Relaxed structures from a DFT study of these cases:
- an O vacancy with added N near the interface of amorphous Al2O3 on amorphous InGaZnO4
- an O vacancy near the interface of amorphous Al2O3 on amorphous InGaZnO4

They can include metastable forms and reference structures, such as a clean host or a free molecule. Learned potentials proposed many of the starting structures, and made any amorphous part.

A periodic cell (Al52Ga20In20NO157Zn20, charge +1), relaxed in r2SCAN:
270
Lattice="11 0 0 0 11 0 0 0 25.6374" pbc="T T T"
O 7.577 9.493 0.242
O 0.28 9.916 0.247
Ga 8.293 3.753 0.336
In 2.567 3.949 0.519
Zn 6.963 0.27 0.708
Zn 3.561 0.543 0.701
O 5.683 7.183 0.657
Ga 5.684 5.299 1.1
O 8.953 5.332 1.11
In 3.558 7.509 1.122
In 9.412 9.092 1.075
O 5.838 3.231 1.183
In 10.938 6.142 1.215
O 1.374 7.724 1.171
O 3.831 5.382 1.341
O 9.088 2.659 1.616
O 3.341 9.813 1.609
O 3.083 2.205 1.658
Zn 10.992 2.885 1.672
O 0.415 0.96 1.758
Zn 1.464 9.661 1.861
O 0.922 4.47 2.209
O 5.814 0.294 2.358
O 8.78 10.62 2.454
Ga 5.782 2.126 2.585
O 9.63 7.548 2.558
O 6.383 5.563 2.878
Zn 8.431 5.825 2.97
Ga 10.354 0.306 3.094
O 4.285 7.698 3.114
Ga 2.833 2.034 3.454
Zn 8.845 2.89 3.516
O 0.384 9.735 3.507
In 4.263 9.884 3.506
O 1.036 6.721 3.731
O 7.152 2.103 3.824
O 4.583 2.697 3.901
Zn 4.966 4.709 3.983
Ga 1.325 4.878 3.998
Ga 10.723 7.991 3.994
In 7.36 10.931 4.126
O 2.901 0.369 4.167
O 9.352 4.564 4.261
Zn 2.858 7.127 4.302
In 6.026 7.33 4.303
O 1.623 3.012 4.38
O 10.096 1.481 4.481
O 6.017 9.394 4.472
O 3.19 5.198 4.59
O 7.923 6.905 5.006
Zn 1.591 10.208 5.039
O 2.943 8.85 5.138
Ga 5.705 2.44 5.506
O 6.16 4.249 5.531
O 8.759 10.062 5.453
Zn 0.118 2.958 5.67
O 10.649 8.144 5.795
O 6.567 0.901 5.932
O 0.836 4.914 5.923
In 8.274 4.998 5.964
O 5.042 6.842 6.127
In 2.779 4.069 6.411
In 9.754 0.552 6.458
O 4.132 2.353 6.598
In 8.652 8.252 6.592
Zn 0.271 6.542 6.749
O 0.807 10.769 6.726
In 3.867 8.311 6.942
O 9.714 2.631 7.018
Zn 2.724 0.948 7.105
O 1.486 2.529 7.182
Zn 5.643 5.401 7.349
O 4.118 10.419 7.314
O 9.386 6.315 7.393
O 1.735 7.692 7.605
In 6.323 10.835 7.659
O 7.412 4.431 7.784
O 7.02 8.832 7.791
Ga 0.795 9.3 7.868
O 8.416 0.417 8.109
O 3.998 4.535 8.054
In 8.074 2.553 8.48
Ga 4.404 2.724 8.546
O 6.066 1.882 8.624
O 10.095 9.053 8.599
In 0.238 3.05 8.8
Zn 8.507 5.518 9.017
O 3.309 1.19 9.14
O 4.177 8.346 9.053
O 5.933 6.131 9.237
Ga 3.849 10.243 9.223
O 1.925 9.78 9.334
O 10.917 1.142 9.588
O 9.417 3.807 9.615
Zn 2.241 7.634 9.567
In 6.294 8.162 9.641
O 5.67 10.412 9.816
In 9.336 10.902 9.933
O 1.735 3.883 9.962
Zn 1.614 0.518 10.136
Ga 9.981 7.891 10.1
O 8.311 7.072 10.211
Ga 4.682 5.29 10.273
O 4.572 3.42 10.368
O 0.487 6.925 10.35
Zn 6.096 1.295 10.534
O 8.051 1.477 10.566
O 3.196 6.417 10.733
Ga 2.911 2.978 11.154
O 9.773 9.37 11.263
In 1.271 5.335 11.53
In 9.188 2.83 11.649
O 2.187 1.395 11.716
O 3.389 9.383 11.803
Zn 7.52 6.256 11.924
Ga 4.225 7.521 11.934
O 5.896 8.5 11.909
O 5.439 5.941 11.967
O 10.964 3.696 12.112
O 5.214 1.258 12.221
Zn 5.024 10.355 12.319
O 8.146 4.521 12.361
O 2.862 4.221 12.487
O 10.146 1.147 12.798
Ga 9.814 8.909 13.043
Ga 0.971 1.313 13.077
O 8.315 7.734 13.17
Ga 2.3 9.152 13.296
Zn 4.36 4.913 13.372
O 0.579 8.273 13.365
O 3.271 7.364 13.477
O 0.668 5.57 13.624
Ga 5.931 2.075 13.661
Ga 6.705 8.454 13.685
O 7.786 2.207 13.792
Al 0.016 3.983 13.848
O 1.509 10.768 13.923
O 5.883 3.884 14.002
Al 7.78 4.069 14.023
O 6.284 10.212 14.003
O 1.032 2.638 14.337
O 9.495 9.916 14.528
Al 0.725 6.971 14.582
In 9.309 1.051 14.767
O 9.505 3.875 14.804
O 7.488 5.598 14.981
O 5.757 7.636 15.141
O 3.102 9.235 15.09
O 5.323 1.463 15.339
O 4.151 5.706 15.325
Al 3.683 7.52 15.281
O 10.258 7.222 15.511
Al 6.201 10.949 15.605
O 2.011 6.778 15.731
Al 1.944 10.444 15.65
Al 5.853 5.639 15.759
O 3.09 3.417 15.865
Al 8.724 6.447 15.951
Al 9.85 8.94 15.955
Al 1.414 2.539 16.099
Al 2.509 5.072 16.109
O 7.841 0.282 16.197
O 2.253 1.008 16.297
O 10.551 1.876 16.403
Al 4.626 2.758 16.399
O 0.722 4.273 16.429
O 8.24 8.183 16.353
O 0.44 9.668 16.399
Al 9.86 3.572 16.643
O 5.807 4.074 16.742
O 5.543 9.778 16.733
Al 6.52 8.237 16.809
O 8.92 5.126 17.123
O 8.117 2.767 17.245
O 6.525 6.411 17.311
O 4.041 7.696 17.283
Al 7.342 4.296 17.603
O 2.748 10.175 17.682
Al 7.93 1.104 17.763
Al 4.235 9.351 17.835
O 4.335 1.927 17.912
O 2.605 5.246 17.892
Al 2.68 1.061 18.137
O 1.559 2.523 18.114
Al 1.02 9.581 18.082
Al 2.881 6.888 18.346
O 10.329 3.439 18.519
Al 1.133 4.323 18.463
O 1.507 7.949 18.507
O 6.509 0.518 18.648
O 6.74 8.548 18.638
O 9.358 0.725 18.734
Al 10.922 1.739 18.704
O 10.222 8.928 18.695
O 10.97 5.771 18.828
O 0.855 0.147 18.885
Al 6.809 6.844 19.027
Al 9.527 4.816 19.336
Al 0.018 7.432 19.3
Al 5.146 1.514 19.465
N 7.557 4.702 19.451
O 8.304 6.147 19.525
O 4.557 9.346 19.64
Al 9.505 10.233 19.688
Al 6.386 9.978 19.798
O 3.369 0.884 19.869
O 3.373 6.813 20.028
O 1.783 4.317 20.309
O 5.766 6.368 20.326
O 6.005 2.809 20.444
O 0.445 1.885 20.496
O 8.001 10.119 20.515
Al 0.962 0.168 20.776
Al 6.122 4.63 20.846
Al 4.779 7.793 20.831
O 5.585 0.354 20.88
O 2.075 9.743 20.869
O 9.887 4.61 21.044
O 0.157 7.399 21.023
Al 3.763 10.495 20.959
Al 2.919 5.47 21.074
O 10.435 10.341 21.135
Al 1.3 3.03 21.457
O 6.202 8.75 21.456
O 4.341 4.547 21.634
Al 6.596 1.659 21.836
Al 0.129 5.726 21.924
Al 1.7 8.169 21.852
O 3.605 8.294 22.091
O 1.874 6.29 22.245
Al 7.583 9.598 22.157
O 8.251 2.35 22.273
O 7.171 4.888 22.338
Al 8.84 4.202 22.432
O 2.697 2.425 22.456
O 1.002 0.424 22.582
O 0.575 4.003 22.716
O 3.881 10.949 22.768
Al 4.118 3.356 22.927
Al 10.598 10.226 22.925
O 6.977 0.092 23.011
O 9.049 9.062 23.02
O 5.605 2.412 23.13
O 9.786 5.94 23.113
Al 2.473 0.855 23.325
O 0.75 8.826 23.308
O 5.01 6.433 23.584
Al 4.143 7.903 23.702
Al 6.564 5.772 23.753
Al 9.271 7.454 23.805
Al 5.349 10.829 23.77
Al 8.713 1.732 23.892
O 9.993 0.532 24.212
O 9.331 3.545 24.206
O 7.571 7.168 24.232
O 5.363 9.123 24.278
Al 0.115 3.936 24.376
O 4.038 3.467 24.692
O 2.819 8.043 24.812
O 2.161 0.546 24.988
Al 5.707 2.654 25.031
O 6.685 4.606 25.115
Al 1.035 8.382 25.055
O 5.204 0.82 25.245
O 7.504 1.968 25.19
Al 6.561 8.235 25.242
O 0.983 5.165 25.262
O 10.257 7.661 25.266
O 0.59 2.577 25.377
Al 0.453 0.746 25.526

A periodic cell (Al52Ga20In20NO157Zn20, charge +1, net moment 2 μB), relaxed in r2SCAN:
270
Lattice="11 0 0 0 11 0 0 0 25.6374" pbc="T T T"
O 7.581 9.498 0.235
Ga 8.309 3.774 0.324
O 0.292 9.938 0.251
In 2.585 3.966 0.499
Zn 6.969 0.271 0.705
Zn 3.555 0.561 0.696
O 5.713 7.198 0.664
Ga 5.7 5.313 1.086
O 8.985 5.347 1.107
In 3.589 7.53 1.079
In 9.421 9.111 1.056
O 5.849 3.24 1.182
In 10.963 6.167 1.199
O 1.406 7.742 1.15
O 3.847 5.4 1.334
O 9.091 2.68 1.615
O 3.349 9.833 1.605
O 3.087 2.225 1.655
Zn 10.995 2.915 1.651
O 0.421 0.991 1.754
Zn 1.472 9.664 1.855
O 0.935 4.486 2.208
O 5.83 0.303 2.373
O 9.636 7.572 2.55
O 8.786 10.637 2.45
Ga 5.793 2.139 2.584
O 6.397 5.572 2.875
Zn 8.45 5.838 2.956
Ga 10.358 0.332 3.083
O 4.299 7.717 3.092
Ga 2.834 2.053 3.448
Zn 8.849 2.91 3.509
O 0.388 9.756 3.502
In 4.274 9.901 3.495
O 1.027 6.738 3.72
O 7.157 2.124 3.831
O 4.588 2.714 3.896
Zn 4.967 4.725 3.964
Ga 1.327 4.895 3.992
Ga 10.721 8.015 3.988
In 7.362 10.944 4.119
O 2.916 0.391 4.17
Zn 2.854 7.147 4.248
O 9.355 4.577 4.269
In 6.031 7.342 4.287
O 1.642 3.029 4.405
O 10.107 1.502 4.484
O 6.018 9.406 4.488
O 3.193 5.223 4.581
O 7.926 6.919 5.002
Zn 1.599 10.228 5.022
O 2.939 8.858 5.114
Ga 5.7 2.455 5.5
O 6.147 4.266 5.537
O 8.758 10.08 5.453
Zn 0.117 2.991 5.682
O 10.647 8.163 5.795
O 6.57 0.924 5.934
O 0.836 4.935 5.914
In 8.263 5.014 5.96
O 5.057 6.848 6.121
In 9.756 0.574 6.448
In 2.783 4.087 6.397
O 4.125 2.368 6.597
In 8.647 8.262 6.581
Zn 0.261 6.554 6.74
O 0.82 10.792 6.717
In 3.862 8.31 6.91
O 9.718 2.652 7.041
Zn 2.708 0.965 7.085
O 1.486 2.58 7.226
Zn 5.632 5.4 7.342
O 4.12 10.418 7.286
O 9.379 6.322 7.399
O 1.731 7.7 7.589
In 6.32 10.832 7.638
O 7.411 4.43 7.784
O 7.03 8.837 7.793
Ga 0.795 9.309 7.846
O 8.41 0.43 8.093
O 3.982 4.539 8.074
In 8.052 2.552 8.481
O 6.045 1.887 8.649
Ga 4.382 2.72 8.556
O 10.101 9.067 8.599
In 0.199 3.063 8.82
Zn 8.483 5.528 9.021
O 4.172 8.335 9.027
O 3.298 1.18 9.108
O 5.939 6.127 9.238
Ga 3.845 10.237 9.184
O 1.927 9.782 9.318
Zn 2.25 7.656 9.549
O 10.921 1.135 9.562
In 6.287 8.165 9.635
O 9.377 3.803 9.676
O 5.662 10.386 9.786
In 9.343 10.894 9.902
Zn 1.623 0.533 10.104
O 1.599 3.899 10.118
Ga 9.982 7.904 10.101
O 8.312 7.084 10.217
Ga 4.681 5.284 10.263
O 0.495 6.943 10.342
O 4.497 3.425 10.388
Zn 6.072 1.231 10.536
O 8.027 1.434 10.557
O 3.194 6.417 10.721
Ga 2.868 3.002 11.228
O 9.772 9.383 11.265
In 1.345 5.444 11.576
O 2.221 1.364 11.705
In 9.029 2.832 11.685
O 3.367 9.336 11.821
Zn 7.506 6.292 11.942
Ga 4.236 7.507 11.942
O 5.892 8.488 11.938
O 5.429 5.92 11.961
O 5.184 1.212 12.218
O 10.884 3.385 12.359
O 8.155 4.574 12.405
Zn 4.973 10.32 12.374
O 2.822 4.243 12.57
O 10.193 1.164 12.769
Ga 9.793 8.902 13.042
Ga 1.037 1.212 13.08
O 8.29 7.752 13.182
O 0.543 8.202 13.335
Ga 2.278 9.069 13.316
Zn 4.383 4.909 13.412
O 0.42 5.515 13.478
O 3.26 7.295 13.463
Ga 5.916 2.019 13.659
O 7.782 2.155 13.666
Ga 6.684 8.442 13.745
O 1.505 10.676 13.94
O 5.887 3.823 13.965
Al 7.745 4.056 14.044
O 6.232 10.192 14.046
Al 0.071 3.908 14.137
O 1.083 2.472 14.35
Al 0.608 6.878 14.533
O 9.522 9.962 14.503
In 9.294 1.101 14.8
O 9.414 3.703 14.843
O 7.466 5.58 15.011
O 3.102 9.176 15.088
O 5.756 7.609 15.21
O 4.151 5.682 15.341
Al 3.627 7.464 15.301
O 5.334 1.459 15.364
O 10.193 7.205 15.505
O 1.947 6.694 15.613
Al 1.955 10.379 15.699
Al 6.171 10.927 15.654
Al 5.847 5.707 15.841
O 3.094 3.385 15.859
Al 9.848 8.957 15.939
O 0.666 4.25 15.994
Al 8.647 6.473 16.03
Al 1.444 2.488 16.103
Al 2.464 5.024 16.075
O 7.826 0.277 16.201
O 2.272 0.959 16.317
O 8.224 8.253 16.319
Al 4.621 2.754 16.431
O 0.438 9.631 16.399
O 10.562 1.851 16.461
Al 9.811 3.539 16.678
O 5.778 4.101 16.746
O 5.506 9.745 16.771
Al 6.549 8.257 16.888
O 8.931 5.114 17.138
O 8.095 2.751 17.196
O 3.929 7.627 17.272
O 6.682 6.429 17.371
Al 7.313 4.271 17.608
O 2.705 10.104 17.678
Al 7.907 1.108 17.772
O 2.485 5.207 17.842
Al 4.182 9.272 17.839
O 4.306 1.918 17.939
O 1.552 2.569 18.055
Al 0.953 9.537 18.124
Al 2.641 1.019 18.155
Al 2.744 6.85 18.366
O 10.33 3.478 18.493
O 6.489 0.527 18.649
O 1.367 7.895 18.574
O 9.337 0.781 18.749
Al 10.9 1.762 18.651
Al 1.163 4.285 18.683
O 6.805 8.585 18.665
O 10.2 9.05 18.674
O 0.882 0.189 18.837
O 0.095 5.702 18.931
Al 7.201 6.916 19.125
Al 9.459 4.952 19.305
Al 10.691 7.388 19.323
N 7.526 4.515 19.418
O 8.905 6.749 19.368
Al 5.112 1.487 19.491
O 4.566 9.304 19.618
Al 9.481 10.294 19.7
Al 6.388 9.984 19.801
O 3.34 0.837 19.886
O 3.487 6.714 19.963
O 5.988 6.381 20.291
O 1.911 4.236 20.363
O 0.474 1.923 20.45
O 5.969 2.755 20.499
O 7.989 10.202 20.544
Al 0.987 0.201 20.735
Al 6.175 4.606 20.802
Al 4.865 7.743 20.751
O 2.052 9.737 20.85
O 5.558 0.31 20.888
O 9.849 4.658 21.024
O 0.104 7.443 21.046
Al 3.759 10.418 20.971
Al 2.974 5.466 21.091
O 10.446 10.402 21.121
O 6.239 8.737 21.44
Al 1.326 2.992 21.503
O 4.411 4.577 21.651
Al 6.603 1.626 21.846
Al 1.658 8.173 21.794
Al 0.099 5.761 21.885
O 3.644 8.285 22.001
O 1.871 6.303 22.184
Al 7.595 9.604 22.16
O 8.262 2.334 22.274
O 7.186 4.866 22.338
Al 8.85 4.185 22.416
O 1.022 0.483 22.547
O 2.739 2.44 22.489
O 0.553 4.003 22.694
O 3.875 10.918 22.781
Al 4.17 3.366 22.926
Al 10.618 10.259 22.9
O 6.979 0.088 23.021
O 9.072 9.083 23.012
O 9.817 5.935 23.146
O 5.622 2.378 23.154
Al 2.493 0.859 23.321
O 0.775 8.871 23.292
O 5.031 6.456 23.596
Al 4.155 7.928 23.638
Al 6.584 5.778 23.733
Al 9.296 7.468 23.788
Al 5.351 10.837 23.774
Al 8.724 1.738 23.896
O 10.016 0.548 24.208
O 9.333 3.547 24.21
O 7.592 7.18 24.21
O 5.373 9.129 24.261
Al 0.114 3.971 24.36
O 4.075 3.492 24.693
O 2.839 8.065 24.771
O 2.161 0.561 24.983
Al 5.722 2.647 25.039
Al 1.057 8.413 25.031
O 6.71 4.628 25.119
O 7.515 1.965 25.198
Al 6.572 8.237 25.218
O 5.208 0.817 25.262
O 1.007 5.182 25.251
O 10.281 7.685 25.254
O 0.598 2.606 25.367
Al 0.459 0.771 25.52

A periodic cell (Al52Ga20In20NO157Zn20, net moment 1 μB), relaxed in r2SCAN:
270
Lattice="11 0 0 0 11 0 0 0 25.6374" pbc="T T T"
O 7.613 9.496 0.225
Ga 8.31 3.778 0.333
O 0.322 9.944 0.252
In 2.592 3.961 0.493
Zn 6.995 0.263 0.716
Zn 3.571 0.557 0.699
O 5.739 7.198 0.656
Ga 5.714 5.309 1.09
O 9 5.345 1.108
In 3.613 7.53 1.067
O 1.435 7.741 1.129
In 9.449 9.111 1.068
O 5.876 3.224 1.182
In 10.982 6.171 1.207
O 3.861 5.401 1.3
O 3.103 2.223 1.643
O 9.088 2.675 1.614
O 3.379 9.814 1.582
Zn 10.992 2.915 1.656
O 0.425 0.996 1.755
Zn 1.503 9.655 1.86
O 0.948 4.48 2.194
O 5.849 0.289 2.362
O 9.665 7.559 2.547
O 8.815 10.621 2.465
Ga 5.826 2.12 2.59
O 6.411 5.553 2.873
Zn 8.465 5.825 2.973
Ga 10.392 0.315 3.103
O 4.323 7.699 3.085
Ga 2.858 2.035 3.438
Zn 8.87 2.882 3.524
O 0.418 9.736 3.499
In 4.305 9.879 3.485
O 1.065 6.727 3.692
O 7.186 2.085 3.837
O 4.611 2.683 3.895
Zn 5.003 4.696 3.994
Ga 1.35 4.88 3.981
Ga 10.751 7.991 3.991
O 2.917 0.353 4.114
In 7.403 10.924 4.155
O 9.363 4.558 4.268
Zn 2.892 7.124 4.264
In 6.05 7.323 4.309
O 1.648 3.007 4.371
O 10.117 1.472 4.5
O 6.054 9.386 4.46
O 3.215 5.193 4.564
O 7.946 6.897 5.015
Zn 1.632 10.201 5.036
O 2.979 8.837 5.123
Ga 5.708 2.417 5.524
O 6.179 4.221 5.54
O 8.792 10.066 5.497
Zn 0.117 2.956 5.659
O 10.667 8.121 5.787
O 6.574 0.881 5.949
O 0.849 4.91 5.891
In 8.284 4.986 5.98
O 5.058 6.821 6.125
In 2.786 4.041 6.38
In 9.78 0.55 6.523
O 4.124 2.32 6.586
In 8.681 8.245 6.63
O 0.839 10.747 6.72
Zn 0.286 6.524 6.753
In 3.878 8.289 6.945
O 9.697 2.642 7.019
Zn 2.716 0.926 7.117
O 1.475 2.525 7.169
O 4.126 10.393 7.316
Zn 5.641 5.394 7.382
O 9.407 6.287 7.4
O 1.75 7.667 7.599
In 6.335 10.82 7.685
O 7.415 4.438 7.806
O 7.019 8.805 7.803
Ga 0.803 9.275 7.869
O 3.984 4.508 8.024
O 8.418 0.411 8.157
In 8.061 2.555 8.515
O 6.05 1.882 8.642
Ga 4.386 2.714 8.556
O 10.097 9.013 8.563
In 0.229 3.048 8.791
Zn 8.521 5.511 9.043
O 3.3 1.168 9.117
O 4.178 8.32 9.056
Ga 3.851 10.213 9.228
O 5.907 6.11 9.267
O 1.927 9.75 9.33
O 10.925 1.092 9.472
O 9.431 3.805 9.639
Zn 2.233 7.588 9.573
In 6.29 8.145 9.67
O 5.673 10.4 9.81
O 1.678 3.89 9.994
In 9.325 10.958 10.028
Zn 1.61 0.5 10.099
Ga 9.972 7.894 10.094
O 8.301 7.07 10.219
Ga 4.676 5.281 10.336
O 0.466 6.905 10.35
O 4.518 3.414 10.379
Zn 6.071 1.281 10.566
O 8.023 1.531 10.575
O 3.178 6.395 10.756
Ga 2.856 2.987 11.178
O 9.767 9.364 11.256
In 1.183 5.314 11.591
O 2.151 1.378 11.68
In 9.182 2.855 11.705
O 3.356 9.37 11.805
O 5.864 8.492 11.937
O 5.413 5.929 12.011
Zn 7.518 6.282 11.985
Ga 4.199 7.51 11.957
O 5.176 1.224 12.244
O 10.961 3.651 12.254
O 8.092 4.519 12.345
Zn 4.971 10.329 12.388
O 2.806 4.207 12.525
O 10.086 1.05 12.691
Ga 0.903 1.255 13.009
Ga 9.776 8.944 13.059
O 8.27 7.784 13.166
Ga 2.257 9.108 13.301
Zn 4.325 4.871 13.396
O 0.514 8.267 13.397
O 3.214 7.366 13.478
O 0.571 5.6 13.626
Ga 5.894 2.017 13.707
O 7.749 2.167 13.722
Ga 6.656 8.44 13.757
O 1.485 10.736 13.888
O 5.849 3.834 13.999
Al 7.74 4.042 14.011
Al 0.057 3.978 14.054
O 6.222 10.196 14.065
O 0.951 2.469 14.339
O 9.475 9.974 14.532
Al 0.61 6.971 14.636
In 9.296 1.111 14.755
O 9.421 3.756 14.806
O 7.473 5.585 14.916
O 3.07 9.227 15.114
O 5.674 7.6 15.151
O 4.083 5.676 15.293
Al 3.631 7.496 15.289
O 5.296 1.426 15.4
O 10.143 7.242 15.552
Al 1.88 10.425 15.624
Al 5.814 5.638 15.708
O 1.948 6.775 15.733
Al 6.185 10.905 15.685
O 3.044 3.374 15.843
Al 8.552 6.506 16.044
Al 9.785 8.978 15.964
Al 1.378 2.505 16.088
O 0.649 4.261 16.051
Al 2.428 5.036 16.063
O 7.825 0.344 16.209
O 2.193 0.962 16.33
O 8.149 8.296 16.305
Al 4.575 2.75 16.433
O 0.407 9.656 16.389
O 10.507 1.889 16.488
Al 9.779 3.613 16.661
O 5.716 4.087 16.73
O 5.545 9.71 16.826
Al 6.517 8.129 16.968
O 8.056 2.902 17.183
O 8.954 5.205 17.179
O 6.683 6.337 17.175
O 3.951 7.634 17.286
Al 7.238 4.474 17.606
Al 7.908 1.254 17.724
O 2.471 5.204 17.845
Al 4.16 9.283 17.817
O 2.7 10.139 17.751
O 4.238 1.924 17.956
O 1.524 2.575 18.076
Al 0.942 9.56 18.098
Al 2.598 1.027 18.156
Al 2.707 6.861 18.313
O 10.317 3.525 18.504
O 6.476 0.64 18.599
Al 10.875 1.808 18.633
Al 1.107 4.316 18.645
O 1.353 7.929 18.581
O 6.871 8.59 18.698
O 10.176 9.076 18.669
O 9.296 0.864 18.753
O 0.826 0.194 18.85
O 0.054 5.755 18.923
Al 9.414 5.001 19.301
Al 10.69 7.43 19.347
N 7.522 4.494 19.433
Al 5.051 1.506 19.495
O 8.918 6.818 19.61
O 4.627 9.283 19.606
Al 6.42 10.117 19.61
Al 9.504 10.372 19.666
O 3.311 0.82 19.925
O 3.433 6.734 19.942
Al 7.331 7.378 19.907
O 5.939 6.321 20.235
O 1.859 4.28 20.355
O 0.464 1.931 20.463
O 5.91 2.718 20.536
O 7.98 10.242 20.485
Al 1.002 0.213 20.728
Al 4.826 7.692 20.654
O 5.567 0.237 20.847
Al 6.161 4.57 20.764
O 2.054 9.718 20.866
O 9.865 4.645 21.025
Al 3.77 10.371 20.982
Al 2.961 5.47 21.07
O 0.123 7.454 21.065
O 10.438 10.424 21.119
O 6.584 8.392 21.332
Al 1.323 3.014 21.487
O 4.392 4.574 21.635
Al 6.594 1.6 21.843
Al 1.635 8.183 21.793
Al 0.115 5.759 21.878
O 3.802 8.37 21.964
Al 7.652 9.608 22.107
O 1.917 6.352 22.194
O 8.255 2.314 22.273
O 7.183 4.868 22.32
Al 8.839 4.169 22.382
O 1.04 0.475 22.544
O 2.739 2.45 22.473
O 0.596 4.037 22.7
O 3.892 10.936 22.784
Al 4.178 3.362 22.915
Al 10.636 10.276 22.897
O 6.948 0.034 22.965
O 9.098 9.092 22.999
O 9.842 5.953 23.142
O 5.625 2.357 23.158
Al 2.505 0.876 23.313
O 0.787 8.883 23.295
O 5.033 6.429 23.602
Al 4.187 7.914 23.618
Al 6.596 5.771 23.728
Al 9.316 7.476 23.788
Al 5.354 10.828 23.783
Al 8.762 1.768 23.901
O 10.034 0.557 24.205
O 9.343 3.559 24.185
O 7.613 7.169 24.206
O 5.416 9.11 24.227
Al 0.121 3.994 24.355
O 4.085 3.477 24.686
O 2.865 8.078 24.741
O 2.178 0.585 24.979
Al 5.732 2.633 25.039
Al 1.08 8.419 25.027
O 6.722 4.62 25.115
O 7.532 1.953 25.182
O 1.02 5.196 25.25
Al 6.604 8.233 25.213
O 5.229 0.802 25.266
O 10.297 7.697 25.256
O 0.593 2.618 25.362
Al 0.477 0.779 25.526
